Relaxed structures from a DFT study of HfCp2Cl2 adsorbed on hydroxylated monoclinic ZrO2(-111), with 4.5 bridging OH per nm²

They can include metastable forms and reference structures, such as a clean host or a free molecule. Learned potentials proposed many of the starting structures, and made any amorphous part.

A slab (C10Cl2H22HfO78Zr36), relaxed in r2SCAN+rVV10 with the first 45 atoms held:
149
Lattice="11.9703 0 0 -4.9808 11.1149 0 0 0 31" pbc="T T F"
H 0.136 2.003 5.001
H 6.455 5.707 5.001
H 0.808 9.414 5
H 7.439 2.711 5.131
H 1.79 6.416 5.131
H -3.862 10.115 5.135
O -0.314 2.757 5.399
O 6.005 6.461 5.4
O 0.357 10.167 5.4
O 7.946 3.331 5.665
O 2.297 7.037 5.664
O -3.355 10.739 5.665
O 10.665 0.424 6.316
O 5.014 4.129 6.315
O -0.636 7.834 6.316
O 4.149 0.677 6.63
O 8.146 0.699 6.563
Zr 9.684 2.355 6.648
O -1.501 4.382 6.631
O 2.496 4.404 6.561
Zr 4.033 6.059 6.648
O -3.155 8.109 6.562
O 4.819 8.087 6.63
Zr -1.617 9.764 6.647
Zr 3.741 2.632 7.046
Zr -1.91 6.337 7.046
Zr 4.411 10.042 7.046
Zr 6.226 0.108 7.101
Zr 0.575 3.813 7.1
Zr 6.894 7.518 7.101
O 1.75 2.014 7.175
O 8.07 5.719 7.178
O 2.42 9.424 7.178
Zr 0.501 0.4 7.405
Zr 6.821 4.106 7.405
Zr 1.17 7.811 7.405
O 5.89 2.14 7.743
O 0.24 5.845 7.743
O 6.559 9.55 7.743
O -0.659 2.231 8.026
O 5.661 5.936 8.027
O 0.011 9.641 8.027
O 8.57 3.07 8.241
O 2.919 6.775 8.241
O -2.731 10.48 8.24
O 3.795 3.005 8.991
O -1.843 6.73 8.982
O 4.469 10.434 8.986
O 6.684 0.2 9.322
O 1.041 3.895 9.317
O 7.347 7.609 9.31
O 0.247 0.319 9.547
O 6.56 4.019 9.544
O 0.907 7.722 9.546
Zr 5.565 2.033 9.847
Zr -0.085 5.731 9.85
Zr 6.213 9.45 9.853
O 4.249 0.462 10.028
O -1.409 4.177 9.984
O 4.911 7.87 10.008
Zr -0.278 2.34 10.174
Zr 6.034 6.046 10.162
Zr 0.393 9.75 10.168
Zr 8.622 3.566 10.252
Zr 2.966 7.253 10.257
Zr -2.676 10.972 10.273
O 9.748 1.737 10.425
O 4.09 5.424 10.412
O -1.554 9.142 10.443
Zr 8.439 0.162 10.594
Zr 2.774 3.857 10.592
Zr -2.876 7.565 10.554
O 1.79 1.865 10.901
O 8.092 5.595 10.865
O 2.449 9.284 10.863
O 7.311 2 11.114
O 1.651 5.691 11.112
O -3.996 9.405 11.089
O 4.541 2.883 11.446
O -1.116 6.592 11.441
O 5.186 10.275 11.452
O -0.193 2.919 12.16
O 6.096 6.532 12.192
O 0.446 10.236 12.21
O 8.989 3.711 12.377
O 3.339 7.345 12.386
O -2.308 11.061 12.468
O 8.093 0.041 12.695
O 2.443 3.745 12.704
O -3.192 7.479 12.656
Zr 1.526 1.79 13.044
Zr 7.838 5.494 13.016
Zr 2.237 9.173 13.002
O 0.219 0.197 13.11
O 6.588 3.883 13.248
O 0.917 7.598 13.23
Zr 7.78 2.102 13.31
Zr 2.094 5.786 13.333
Zr -3.575 9.474 13.25
Zr 4.595 3.259 13.387
Zr -1.067 7.025 13.376
Zr 5.245 10.691 13.427
O 9.826 1.568 13.69
Zr -1.346 3.608 13.736
O 0.156 5.228 13.827
O 4.178 5.216 13.795
Zr 4.968 7.239 13.774
O 6.503 8.881 13.793
Zr -0.579 10.976 13.811
O 5.854 1.494 13.851
O -1.577 8.997 13.959
O 3.337 1.735 14.118
O -2.343 5.536 14.12
O 4.001 9.14 14.107
O 0.286 2.545 14.731
O 1.183 9.94 14.691
O 6.691 6.241 14.754
O 8.683 3.167 15.007
O 2.97 6.843 15.023
H -4.276 11.045 15.024
H -0.134 1.81 15.211
O -3.402 10.648 15.189
H 8.232 3.904 15.432
H 7.199 6.723 15.412
H 2.517 7.602 15.409
H 1.614 10.379 15.428
H -2.974 7.84 15.843
Cl 10.937 0.006 16.295
H 6.476 8.449 16.609
Cl -0.906 10.705 16.592
C -3.301 8.136 16.829
H 0.705 2.549 16.937
C 7.355 8.448 17.234
Hf -3.393 10.633 17.282
H 3.298 2.162 17.35
C 1.131 1.958 17.732
H -1.368 8.241 17.92
C -2.438 8.364 17.926
C 2.5 1.771 17.959
C 7.403 8.887 18.579
C 0.419 1.23 18.728
H 11.316 1.172 18.816
C -3.217 8.816 19.008
C 2.65 0.914 19.085
H 6.556 9.206 19.166
H 3.587 0.567 19.494
C 1.361 0.63 19.582
H -2.843 9.062 19.989
H 1.129 0.018 20.439

A slab (C10Cl2H22HfO78Zr36), relaxed in r2SCAN+rVV10 with the first 45 atoms held:
149
Lattice="11.9703 0 0 -4.9808 11.1149 0 0 0 31" pbc="T T F"
H 0.136 2.003 5.001
H 6.455 5.707 5.001
H 0.808 9.414 5
H 7.439 2.711 5.131
H 1.79 6.416 5.131
H -3.862 10.115 5.135
O -0.314 2.757 5.399
O 6.005 6.461 5.4
O 0.357 10.167 5.4
O 7.946 3.331 5.665
O 2.297 7.037 5.664
O -3.355 10.739 5.665
O 10.665 0.424 6.316
O 5.014 4.129 6.315
O -0.636 7.834 6.316
O 4.149 0.677 6.63
O 8.146 0.699 6.563
Zr 9.684 2.355 6.648
O -1.501 4.382 6.631
O 2.496 4.404 6.561
Zr 4.033 6.059 6.648
O -3.155 8.109 6.562
O 4.819 8.087 6.63
Zr -1.617 9.764 6.647
Zr 3.741 2.632 7.046
Zr -1.91 6.337 7.046
Zr 4.411 10.042 7.046
Zr 6.226 0.108 7.101
Zr 0.575 3.813 7.1
Zr 6.894 7.518 7.101
O 1.75 2.014 7.175
O 8.07 5.719 7.178
O 2.42 9.424 7.178
Zr 0.501 0.4 7.405
Zr 6.821 4.106 7.405
Zr 1.17 7.811 7.405
O 5.89 2.14 7.743
O 0.24 5.845 7.743
O 6.559 9.55 7.743
O -0.659 2.231 8.026
O 5.661 5.936 8.027
O 0.011 9.641 8.027
O 8.57 3.07 8.241
O 2.919 6.775 8.241
O -2.731 10.48 8.24
O 3.798 3.005 8.988
O -1.844 6.728 8.984
O 4.467 10.433 8.988
O 6.685 0.199 9.323
O 1.038 3.897 9.316
O 7.348 7.608 9.314
O 0.246 0.317 9.547
O 6.561 4.018 9.545
O 0.908 7.725 9.545
Zr 5.568 2.031 9.846
Zr -0.088 5.734 9.85
Zr 6.21 9.453 9.859
O 4.249 0.462 10.028
O -1.408 4.176 9.989
O 4.912 7.871 10.011
Zr -0.281 2.339 10.17
Zr 6.036 6.045 10.162
Zr 0.395 9.752 10.171
Zr 8.622 3.562 10.254
Zr 2.966 7.258 10.255
Zr -2.674 10.965 10.267
O 9.746 1.736 10.421
O 4.089 5.427 10.407
O -1.552 9.138 10.44
Zr 8.443 0.159 10.601
Zr 2.776 3.864 10.581
Zr -2.875 7.563 10.56
O 1.793 1.865 10.883
O 8.098 5.59 10.868
O 2.449 9.287 10.868
O 7.311 1.996 11.117
O 1.649 5.695 11.107
O -3.993 9.404 11.088
O 4.54 2.885 11.439
O -1.113 6.589 11.451
O 5.186 10.282 11.459
O -0.209 2.897 12.166
O 6.094 6.513 12.19
O 0.444 10.236 12.216
O 8.992 3.699 12.382
O 3.338 7.345 12.382
O -2.305 11.055 12.463
O 8.099 0.047 12.709
O 2.437 3.752 12.687
O -3.189 7.474 12.664
Zr 1.533 1.781 13.006
Zr 7.84 5.487 13.014
Zr 2.229 9.176 13.006
O 0.213 0.207 13.107
O 6.588 3.879 13.246
O 0.912 7.597 13.219
Zr 7.777 2.098 13.319
Zr 2.096 5.791 13.319
Zr -3.586 9.475 13.253
Zr 4.594 3.262 13.378
Zr -1.068 7.024 13.388
Zr 5.246 10.687 13.452
O 9.838 1.57 13.722
O 6.491 8.86 13.732
O 5.846 1.495 13.846
Zr -1.351 3.58 13.752
O 4.171 5.213 13.792
Zr 4.967 7.243 13.767
Zr -0.588 10.981 13.82
O 0.171 5.232 13.881
O -1.585 8.997 13.978
O 3.323 1.75 14.106
O -2.335 5.516 14.114
O 3.991 9.131 14.098
O 0.387 2.582 14.727
O 6.685 6.237 14.749
O 1.163 9.934 14.698
H 0.726 0.052 14.993
O 8.669 3.166 15.016
O 2.965 6.838 15.021
H 0.911 3.228 15.214
O -3.45 10.645 15.172
H 8.213 3.906 15.432
H 7.183 6.707 15.423
H 2.517 7.598 15.409
H 1.575 10.352 15.458
H -3.124 7.75 15.759
Cl 5.866 10.724 16.302
Cl -0.953 10.904 16.573
C -3.292 8.059 16.78
H -0.108 2.09 16.982
H 2.568 2.336 16.966
H 6.457 8.164 16.981
Hf -3.488 10.553 17.248
C 7.436 8.268 17.422
H -1.21 8.332 17.497
C 0.573 1.717 17.728
C 1.969 1.844 17.718
C -2.267 8.367 17.7
C 7.693 8.728 18.732
C 0.212 0.903 18.837
C 2.482 1.125 18.838
C -2.869 8.788 18.903
H 11.177 0.606 19.091
H 3.524 1.019 19.094
C 1.39 0.587 19.543
H 6.945 8.979 19.468
H -2.343 9.084 19.797
H -3.533 11.104 20.439

A slab (C10Cl2H22HfO78Zr36), relaxed in r2SCAN+rVV10 with the first 45 atoms held:
149
Lattice="11.9703 0 0 -4.9808 11.1149 0 0 0 31" pbc="T T F"
H 0.136 2.003 5.001
H 6.455 5.707 5.001
H 0.808 9.414 5
H 7.439 2.711 5.131
H 1.79 6.416 5.131
H -3.862 10.115 5.135
O -0.314 2.757 5.399
O 6.005 6.461 5.4
O 0.357 10.167 5.4
O 7.946 3.331 5.665
O 2.297 7.037 5.664
O -3.355 10.739 5.665
O 10.665 0.424 6.316
O 5.014 4.129 6.315
O -0.636 7.834 6.316
O 4.149 0.677 6.63
O 8.146 0.699 6.563
Zr 9.684 2.355 6.648
O -1.501 4.382 6.631
O 2.496 4.404 6.561
Zr 4.033 6.059 6.648
O -3.155 8.109 6.562
O 4.819 8.087 6.63
Zr -1.617 9.764 6.647
Zr 3.741 2.632 7.046
Zr -1.91 6.337 7.046
Zr 4.411 10.042 7.046
Zr 6.226 0.108 7.101
Zr 0.575 3.813 7.1
Zr 6.894 7.518 7.101
O 1.75 2.014 7.175
O 8.07 5.719 7.178
O 2.42 9.424 7.178
Zr 0.501 0.4 7.405
Zr 6.821 4.106 7.405
Zr 1.17 7.811 7.405
O 5.89 2.14 7.743
O 0.24 5.845 7.743
O 6.559 9.55 7.743
O -0.659 2.231 8.026
O 5.661 5.936 8.027
O 0.011 9.641 8.027
O 8.57 3.07 8.241
O 2.919 6.775 8.241
O -2.731 10.48 8.24
O 3.799 3.006 8.988
O -1.844 6.729 8.984
O 4.468 10.433 8.988
O 6.686 0.2 9.323
O 1.039 3.897 9.315
O 7.348 7.608 9.314
O 0.246 0.318 9.547
O 6.561 4.018 9.545
O 0.908 7.726 9.545
Zr 5.569 2.031 9.846
Zr -0.088 5.734 9.85
Zr 6.21 9.453 9.86
O 4.25 0.462 10.028
O -1.408 4.176 9.989
O 4.912 7.871 10.011
Zr -0.28 2.339 10.17
Zr 6.037 6.046 10.162
Zr 0.395 9.753 10.171
Zr 8.622 3.562 10.254
Zr 2.967 7.258 10.255
Zr -2.673 10.965 10.267
O 9.747 1.736 10.42
O 4.089 5.428 10.407
O -1.551 9.138 10.441
Zr 8.444 0.16 10.602
Zr 2.777 3.864 10.581
Zr -2.875 7.564 10.56
O 1.794 1.865 10.884
O 8.098 5.59 10.868
O 2.449 9.288 10.869
O 7.311 1.997 11.117
O 1.649 5.696 11.107
O -3.993 9.405 11.089
O 4.541 2.885 11.439
O -1.113 6.589 11.45
O 5.187 10.283 11.459
O -0.208 2.897 12.166
O 6.095 6.514 12.189
O 0.445 10.238 12.216
O 8.993 3.699 12.382
O 3.339 7.345 12.382
O -2.305 11.055 12.463
O 8.1 0.047 12.709
O 2.438 3.752 12.688
O -3.188 7.475 12.664
Zr 1.534 1.782 13.007
Zr 7.841 5.488 13.014
Zr 2.231 9.176 13.007
O 0.214 0.208 13.109
O 6.589 3.88 13.246
O 0.913 7.597 13.218
Zr 7.778 2.099 13.319
Zr 2.097 5.792 13.319
Zr -3.585 9.476 13.253
Zr 4.595 3.262 13.378
Zr -1.067 7.025 13.387
Zr 5.246 10.688 13.454
O 9.839 1.571 13.722
O 6.492 8.861 13.733
O 5.847 1.496 13.846
Zr -1.35 3.581 13.752
O 4.173 5.214 13.793
Zr 4.969 7.243 13.767
Zr -0.586 10.982 13.819
O 0.173 5.233 13.881
O -1.584 8.997 13.977
O 3.324 1.75 14.107
O -2.333 5.516 14.114
O 3.992 9.131 14.098
O 0.389 2.585 14.725
O 6.69 6.239 14.749
O 1.164 9.934 14.698
H 0.725 0.048 14.995
O 8.67 3.168 15.015
O 2.966 6.838 15.021
H 0.912 3.236 15.208
O -3.45 10.643 15.174
H 8.214 3.908 15.431
H 7.193 6.716 15.414
H 2.518 7.598 15.409
H 1.576 10.351 15.459
H -3.076 7.755 15.778
Cl 5.863 10.731 16.301
Cl -0.95 10.898 16.574
C -3.268 8.065 16.795
H 6.477 8.168 16.942
H -0.104 2.094 16.972
H 2.572 2.339 16.951
Hf -3.484 10.559 17.25
C 7.445 8.273 17.405
H -1.204 8.344 17.562
C 0.578 1.725 17.719
C 1.975 1.852 17.707
C -2.266 8.377 17.738
C 7.669 8.738 18.721
C 0.218 0.918 18.833
C 2.488 1.14 18.831
C -2.898 8.798 18.926
H 11.183 0.623 19.09
H 3.53 1.035 19.086
H 6.902 8.989 19.437
C 1.397 0.606 19.54
H -2.394 9.095 19.832
H 1.455 0.014 20.44

A slab (C10Cl2H22HfO78Zr36), relaxed in r2SCAN+rVV10 with the first 45 atoms held:
149
Lattice="11.9703 0 0 -4.9808 11.1149 0 0 0 31" pbc="T T F"
H 0.136 2.003 5.001
H 6.455 5.707 5.001
H 0.808 9.414 5
H 7.439 2.711 5.131
H 1.79 6.416 5.131
H -3.862 10.115 5.135
O -0.314 2.757 5.399
O 6.005 6.461 5.4
O 0.357 10.167 5.4
O 7.946 3.331 5.665
O 2.297 7.037 5.664
O -3.355 10.739 5.665
O 10.665 0.424 6.316
O 5.014 4.129 6.315
O -0.636 7.834 6.316
O 4.149 0.677 6.63
O 8.146 0.699 6.563
Zr 9.684 2.355 6.648
O -1.501 4.382 6.631
O 2.496 4.404 6.561
Zr 4.033 6.059 6.648
O -3.155 8.109 6.562
O 4.819 8.087 6.63
Zr -1.617 9.764 6.647
Zr 3.741 2.632 7.046
Zr -1.91 6.337 7.046
Zr 4.411 10.042 7.046
Zr 6.226 0.108 7.101
Zr 0.575 3.813 7.1
Zr 6.894 7.518 7.101
O 1.75 2.014 7.175
O 8.07 5.719 7.178
O 2.42 9.424 7.178
Zr 0.501 0.4 7.405
Zr 6.821 4.106 7.405
Zr 1.17 7.811 7.405
O 5.89 2.14 7.743
O 0.24 5.845 7.743
O 6.559 9.55 7.743
O -0.659 2.231 8.026
O 5.661 5.936 8.027
O 0.011 9.641 8.027
O 8.57 3.07 8.241
O 2.919 6.775 8.241
O -2.731 10.48 8.24
O 3.796 3.015 8.991
O -1.849 6.731 8.994
O 4.469 10.427 8.981
O 6.68 0.193 9.302
O 1.033 3.904 9.325
O 7.359 7.604 9.314
O 0.244 0.316 9.547
O 6.563 4.022 9.549
O 0.909 7.722 9.54
Zr 5.555 2.03 9.846
Zr 6.236 9.436 9.842
Zr -0.1 5.745 9.866
O 4.237 0.464 10.012
O -1.408 4.177 10.014
O 4.918 7.871 10.009
Zr 0.396 9.74 10.126
Zr -0.281 2.344 10.17
Zr 6.043 6.047 10.167
Zr 8.617 3.559 10.262
Zr 2.974 7.253 10.258
Zr -2.689 10.964 10.278
O 9.744 1.728 10.415
O 4.094 5.426 10.419
O -1.548 9.149 10.442
Zr 8.424 0.161 10.571
Zr 2.773 3.865 10.592
Zr -2.867 7.576 10.597
O 1.775 1.873 10.892
O 8.106 5.592 10.889
O 2.46 9.276 10.861
O 7.299 1.986 11.099
O 1.649 5.704 11.119
O -4.003 9.396 11.111
O 5.204 10.297 11.423
O 4.533 2.865 11.456
O -1.103 6.624 11.477
O 0.517 10.319 12.125
O -0.221 2.861 12.193
O 6.092 6.535 12.185
O 8.988 3.639 12.38
O 3.34 7.363 12.395
O -2.347 11.065 12.448
O 8.106 0.046 12.677
O 2.448 3.756 12.694
O -3.179 7.493 12.715
Zr 1.525 1.8 13.038
Zr 7.831 5.476 13.023
Zr 2.241 9.177 13.008
O 6.582 3.877 13.235
O 0.262 0.169 13.262
Zr 7.793 2.092 13.315
Zr 2.084 5.799 13.34
O 0.914 7.638 13.255
Zr 4.592 3.267 13.396
Zr -1.084 7.029 13.442
Zr -3.57 9.47 13.376
Zr 5.261 10.671 13.36
Zr -0.556 10.992 13.644
O 9.833 1.514 13.798
Zr -1.34 3.562 13.78
O 4.179 5.216 13.798
O 0.16 5.269 13.838
Zr 4.974 7.233 13.786
O 6.46 8.876 13.791
O 5.872 1.508 13.867
O -1.457 9.1 13.863
O -2.328 5.446 14.041
O 3.339 1.706 14.117
O 3.99 9.177 14.13
O 0.406 2.625 14.692
O 6.694 6.25 14.74
O 1.107 9.999 14.722
O 8.665 3.161 15.022
O 2.986 6.855 15.021
H 1.622 10.625 15.242
H 7.294 6.792 15.284
H 1.18 0.103 15.427
H 8.222 3.914 15.43
H 2.546 7.606 15.435
O -3.373 10.349 15.402
H 0.607 2.363 15.607
Cl -2.829 7.62 16.088
H 6.082 8.62 16.393
H -0.335 8.998 16.445
H 4.325 0.516 16.862
C -0.705 9.453 17.349
Cl 1.339 1.319 17.377
C 6.433 8.906 17.373
Hf -3.186 9.842 17.463
H 5.885 11.056 17.471
C -0.868 10.832 17.561
C 6.334 10.19 17.932
H 7.386 7.044 18.146
C 7.139 8.082 18.29
C -1.182 8.774 18.502
H -1.209 7.703 18.635
C -1.423 11.016 18.857
C 7.006 10.181 19.182
H 3.299 0.848 19.301
C 7.468 8.864 19.411
C -1.584 9.749 19.442
H -4.847 11.028 19.839
H 7.99 8.513 20.286
H -1.966 9.561 20.433

A slab (C10Cl2H22HfO78Zr36), relaxed in r2SCAN+rVV10 with the first 45 atoms held:
149
Lattice="11.9703 0 0 -4.9808 11.1149 0 0 0 31" pbc="T T F"
H 0.136 2.003 5.001
H 6.455 5.707 5.001
H 0.808 9.414 5
H 7.439 2.711 5.131
H 1.79 6.416 5.131
H -3.862 10.115 5.135
O -0.314 2.757 5.399
O 6.005 6.461 5.4
O 0.357 10.167 5.4
O 7.946 3.331 5.665
O 2.297 7.037 5.664
O -3.355 10.739 5.665
O 10.665 0.424 6.316
O 5.014 4.129 6.315
O -0.636 7.834 6.316
O 4.149 0.677 6.63
O 8.146 0.699 6.563
Zr 9.684 2.355 6.648
O -1.501 4.382 6.631
O 2.496 4.404 6.561
Zr 4.033 6.059 6.648
O -3.155 8.109 6.562
O 4.819 8.087 6.63
Zr -1.617 9.764 6.647
Zr 3.741 2.632 7.046
Zr -1.91 6.337 7.046
Zr 4.411 10.042 7.046
Zr 6.226 0.108 7.101
Zr 0.575 3.813 7.1
Zr 6.894 7.518 7.101
O 1.75 2.014 7.175
O 8.07 5.719 7.178
O 2.42 9.424 7.178
Zr 0.501 0.4 7.405
Zr 6.821 4.106 7.405
Zr 1.17 7.811 7.405
O 5.89 2.14 7.743
O 0.24 5.845 7.743
O 6.559 9.55 7.743
O -0.659 2.231 8.026
O 5.661 5.936 8.027
O 0.011 9.641 8.027
O 8.57 3.07 8.241
O 2.919 6.775 8.241
O -2.731 10.48 8.24
O 3.797 3.01 8.989
O -1.853 6.719 8.986
O 4.467 10.426 8.989
O 6.688 0.197 9.322
O 1.036 3.899 9.316
O 7.351 7.607 9.316
O 0.241 0.317 9.545
O 6.562 4.019 9.545
O 0.91 7.724 9.546
Zr 5.562 2.03 9.845
Zr -0.087 5.735 9.844
Zr 6.226 9.443 9.849
O 4.247 0.464 10.009
O -1.404 4.169 10.009
O 4.913 7.873 10.013
Zr -0.281 2.339 10.17
Zr 6.035 6.046 10.168
Zr 0.387 9.751 10.171
Zr 8.621 3.561 10.258
Zr 2.967 7.258 10.263
Zr -2.681 10.969 10.261
O 9.744 1.729 10.426
O 4.09 5.428 10.416
O -1.557 9.137 10.42
Zr 8.43 0.155 10.592
Zr 2.775 3.862 10.587
Zr -2.877 7.571 10.578
O 1.777 1.875 10.885
O 8.094 5.584 10.878
O 2.446 9.282 10.886
O 7.307 1.998 11.116
O 1.649 5.695 11.112
O -3.996 9.406 11.103
O 4.546 2.881 11.445
O -1.114 6.586 11.436
O 5.2 10.285 11.447
O -0.211 2.858 12.196
O 6.088 6.532 12.196
O 0.443 10.247 12.197
O 8.992 3.685 12.396
O 3.338 7.352 12.395
O -2.299 11.076 12.395
O 8.088 0.044 12.7
O 2.452 3.751 12.689
O -3.206 7.462 12.682
Zr 1.537 1.778 13.029
Zr 7.841 5.496 13.019
Zr 2.195 9.183 13.023
O 0.262 0.175 13.206
Zr 7.766 2.089 13.309
O 6.592 3.887 13.269
Zr 2.112 5.784 13.334
O 0.935 7.588 13.262
Zr -3.544 9.5 13.313
Zr 4.602 3.26 13.385
Zr -1.056 6.971 13.373
Zr 5.262 10.672 13.399
O 9.829 1.544 13.741
Zr -1.339 3.568 13.759
O 0.176 5.206 13.839
O 4.188 5.217 13.804
Zr 4.965 7.244 13.788
O -1.463 8.93 13.791
O 6.516 8.89 13.831
Zr -0.681 10.946 13.79
O 5.85 1.492 13.877
O 3.328 1.759 14.122
O -2.336 5.476 14.125
O 3.992 9.156 14.105
O 0.365 2.541 14.735
O 6.711 6.275 14.769
O 1.066 9.972 14.77
O 2.996 6.843 15.035
O -2.668 10.544 15.03
O 8.642 3.124 15.06
H 7.221 6.916 15.276
H 1.584 10.623 15.256
H 8.164 3.882 15.419
H 2.547 7.601 15.427
H 1.919 0.162 15.521
H 11.459 0.666 15.528
H 0.808 2.775 15.558
C 10.893 0.011 16.182
H 8.945 1.062 16.268
C 9.563 0.243 16.609
H 7.415 9.605 16.806
C 6.412 9.997 16.887
H 9.741 3.278 17.237
C 4.271 10.386 17.593
C 5.393 9.533 17.736
Cl 1.264 1.443 17.772
H 3.334 10.287 18.121
C 9.904 2.932 18.248
H 5.471 8.709 18.427
Hf 11.036 0.747 18.538
H 8.057 1.75 18.641
H -0.089 3.789 18.799
C 9.011 2.112 18.988
C -0.953 3.207 19.077
C 9.593 1.853 20.246
C -1.131 2.53 20.298
Cl 6.73 10.522 20.394
H 9.18 1.232 21.025
H -0.43 2.497 21.117

A slab (C10Cl2H22HfO78Zr36), relaxed in r2SCAN+rVV10 with the first 45 atoms held:
149
Lattice="11.9703 0 0 -4.9808 11.1149 0 0 0 31" pbc="T T F"
H 0.136 2.003 5.001
H 6.455 5.707 5.001
H 0.808 9.414 5
H 7.439 2.711 5.131
H 1.79 6.416 5.131
H -3.862 10.115 5.135
O -0.314 2.757 5.399
O 6.005 6.461 5.4
O 0.357 10.167 5.4
O 7.946 3.331 5.665
O 2.297 7.037 5.664
O -3.355 10.739 5.665
O 10.665 0.424 6.316
O 5.014 4.129 6.315
O -0.636 7.834 6.316
O 4.149 0.677 6.63
O 8.146 0.699 6.563
Zr 9.684 2.355 6.648
O -1.501 4.382 6.631
O 2.496 4.404 6.561
Zr 4.033 6.059 6.648
O -3.155 8.109 6.562
O 4.819 8.087 6.63
Zr -1.617 9.764 6.647
Zr 3.741 2.632 7.046
Zr -1.91 6.337 7.046
Zr 4.411 10.042 7.046
Zr 6.226 0.108 7.101
Zr 0.575 3.813 7.1
Zr 6.894 7.518 7.101
O 1.75 2.014 7.175
O 8.07 5.719 7.178
O 2.42 9.424 7.178
Zr 0.501 0.4 7.405
Zr 6.821 4.106 7.405
Zr 1.17 7.811 7.405
O 5.89 2.14 7.743
O 0.24 5.845 7.743
O 6.559 9.55 7.743
O -0.659 2.231 8.026
O 5.661 5.936 8.027
O 0.011 9.641 8.027
O 8.57 3.07 8.241
O 2.919 6.775 8.241
O -2.731 10.48 8.24
O 3.8 3.018 8.988
O -1.857 6.715 8.981
O 4.457 10.397 8.994
O 6.685 0.184 9.326
O 1.033 3.894 9.313
O 7.346 7.609 9.312
O 0.242 0.312 9.545
O 6.56 4.015 9.543
O 0.919 7.729 9.541
Zr -0.091 5.738 9.843
Zr 6.229 9.439 9.847
Zr 5.559 2.031 9.855
O 4.249 0.471 10.026
O -1.395 4.169 10.048
O 4.918 7.869 10.066
Zr -0.279 2.331 10.169
Zr 6.053 6.034 10.153
Zr 0.387 9.745 10.172
Zr 8.622 3.544 10.254
Zr 2.969 7.247 10.282
Zr -2.683 10.972 10.261
O 9.73 1.714 10.39
O 4.1 5.434 10.437
O -1.566 9.155 10.397
Zr 8.42 0.152 10.594
Zr 2.774 3.865 10.576
Zr -2.873 7.583 10.577
O 1.787 1.88 10.888
O 8.124 5.572 10.851
O 2.445 9.253 10.922
O 7.298 1.989 11.114
O 1.652 5.704 11.092
O -4 9.41 11.117
O -1.084 6.682 11.404
O 5.217 10.313 11.443
O 4.543 2.908 11.45
O -0.256 2.707 12.192
O 6.13 6.489 12.177
O 0.436 10.213 12.2
O 8.985 3.637 12.391
O -2.325 11.07 12.403
O 3.282 7.331 12.523
O 8.075 0.034 12.691
O 2.458 3.765 12.679
O -3.201 7.442 12.673
Zr 1.501 1.775 13.04
Zr 7.883 5.453 13.002
Zr 2.159 9.186 13.062
Zr 7.737 2.068 13.339
O 6.568 3.878 13.262
Zr -3.508 9.492 13.345
O 0.276 0.163 13.364
Zr 4.575 3.305 13.394
Zr 2.044 5.719 13.367
Zr -1.077 6.939 13.362
Zr 5.26 10.669 13.381
O 0.055 5.11 13.465
O 0.95 7.55 13.515
O 5.799 1.495 13.806
O 9.816 1.488 13.814
Zr -1.358 3.53 13.771
Zr 5.098 7.243 13.753
O -1.47 8.92 13.786
O 6.501 8.882 13.779
Zr -0.688 10.99 13.788
O 4.129 5.309 13.947
O 3.313 1.801 14.112
O -2.334 5.466 14.143
O 3.958 9.181 14.148
O 6.818 6.223 14.694
O 0.403 2.651 14.752
O 0.995 10.001 14.794
O 8.626 3.138 15.021
O -2.576 10.573 15.037
H 0.682 9.207 15.246
H 0.907 3.315 15.253
H 7.291 6.789 15.323
H 8.174 3.906 15.387
H 1.958 0.205 15.452
H 4.243 8.428 15.676
Cl 1.794 5.456 15.899
O 4.694 7.598 15.95
H 4.756 4.95 16.349
H 5.167 10.668 16.944
H 7.315 5.122 17.173
Cl 7.752 8.128 17.154
H 2.858 9.351 17.342
C 5.1 5.165 17.351
C 6.436 5.279 17.777
Hf 5.472 7.588 17.807
C 4.917 10.064 17.805
C 3.7 9.376 18.019
C 4.262 5.53 18.433
H 3.183 5.56 18.396
C 5.753 9.832 18.92
H 6.757 10.207 19.042
C 6.435 5.702 19.134
C 3.792 8.695 19.251
C 5.092 5.834 19.542
H 7.311 5.894 19.735
H 3.025 8.078 19.691
C 5.069 8.979 19.812
H 4.754 6.135 20.522
H 5.444 8.618 20.758
